Relaxed structures: Rh(001) on YPO4(100) (zircon structure)

The metal film is strained to fit the substrate, and the learned potential PET-MAD placed it. DFT then relaxed the substrate's upper half and the film's two nearest planes, with the rest of the film rigid.

The substrate's slab alone (48 O, 12 P and 12 Y atoms), relaxed in r2SCAN+rVV10:
72
Lattice="6.0188 0 0 0 13.7528 0 0 0 28.0082" pbc="T T F"
O 4 0 5.5
O 3.521 3.437 5.5
O 4 6.876 5.5
O 3.521 10.314 5.5
P 2.992 0 6.622
O 1.987 1.187 6.608
O 5.536 2.251 6.607
P 4.531 3.439 6.621
O 5.535 4.627 6.606
O 1.987 5.688 6.609
P 2.992 6.876 6.622
O 1.987 8.064 6.608
O 5.536 9.127 6.607
P 4.531 10.315 6.621
O 5.535 11.503 6.606
O 1.987 12.565 6.609
Y 5.924 0 6.743
Y 1.598 3.439 6.745
Y 5.924 6.877 6.743
Y 1.598 10.315 6.745
O 3.885 0 7.91
O 3.639 3.438 7.911
O 3.885 6.877 7.91
O 3.639 10.314 7.911
O 0.538 0 8.936
O 0.965 3.439 8.935
O 0.538 6.876 8.936
O 0.965 10.316 8.935
P 1.505 0 10.141
Y 4.514 0 10.141
O 2.463 1.206 10.141
O 5.06 2.233 10.141
P 0 3.438 10.141
Y 3.009 3.438 10.141
O 5.06 4.644 10.141
O 2.463 5.671 10.141
P 1.505 6.876 10.141
Y 4.514 6.876 10.141
O 2.463 8.082 10.141
O 5.06 9.109 10.141
P 0 10.315 10.141
Y 3.009 10.315 10.141
O 5.06 11.52 10.141
O 2.463 12.547 10.141
O 0.538 0 11.346
O 0.966 3.439 11.346
O 0.538 6.876 11.346
O 0.966 10.315 11.346
O 3.639 3.437 12.37
O 3.887 6.874 12.37
O 3.639 10.313 12.37
O 3.887 13.751 12.37
Y 5.925 -0.001 13.538
Y 1.599 3.437 13.538
Y 5.925 6.875 13.538
Y 1.599 10.314 13.538
P 2.993 -0.001 13.658
O 1.988 1.186 13.668
O 5.538 2.25 13.673
P 4.532 3.437 13.659
O 5.535 4.626 13.673
O 1.988 5.688 13.672
P 2.993 6.875 13.658
O 1.988 8.063 13.668
O 5.538 9.127 13.673
P 4.532 10.313 13.659
O 5.535 11.502 13.673
O 1.988 12.564 13.672
O 4.002 0 14.781
O 3.522 3.434 14.78
O 4.002 6.877 14.781
O 3.522 10.31 14.78

The strained film alone (48 Rh atoms), relaxed in r2SCAN+rVV10:
48
Lattice="6.0188 0 0 0 13.7528 0 0 0 28.0082" pbc="T T F"
Rh 4.024 0.826 16.977
Rh 0.513 1.972 16.977
Rh 3.021 3.118 16.977
Rh 5.528 4.264 16.977
Rh 2.017 5.41 16.977
Rh 4.525 6.556 16.977
Rh 1.014 7.702 16.977
Rh 3.522 8.848 16.977
Rh 0.011 9.994 16.977
Rh 2.519 11.14 16.977
Rh 5.027 12.286 16.977
Rh 1.516 13.432 16.977
Rh 5.78 0.253 18.856
Rh 2.269 1.399 18.856
Rh 4.777 2.545 18.856
Rh 1.266 3.691 18.856
Rh 3.774 4.837 18.856
Rh 0.263 5.983 18.856
Rh 2.771 7.129 18.856
Rh 5.279 8.276 18.856
Rh 1.768 9.422 18.856
Rh 4.276 10.568 18.856
Rh 0.765 11.714 18.856
Rh 3.272 12.86 18.856
Rh 4.024 0.826 20.791
Rh 0.513 1.972 20.791
Rh 3.021 3.118 20.791
Rh 5.529 4.264 20.791
Rh 2.018 5.41 20.791
Rh 4.526 6.556 20.791
Rh 1.015 7.703 20.791
Rh 3.523 8.849 20.791
Rh 0.012 9.995 20.791
Rh 2.52 11.141 20.791
Rh 5.027 12.287 20.791
Rh 1.517 13.433 20.791
Rh 5.78 0.253 22.685
Rh 2.269 1.399 22.685
Rh 4.777 2.545 22.685
Rh 1.266 3.691 22.685
Rh 3.774 4.837 22.685
Rh 0.263 5.983 22.685
Rh 2.77 7.13 22.685
Rh 5.278 8.276 22.685
Rh 1.767 9.422 22.685
Rh 4.275 10.568 22.685
Rh 0.764 11.714 22.685
Rh 3.272 12.86 22.685
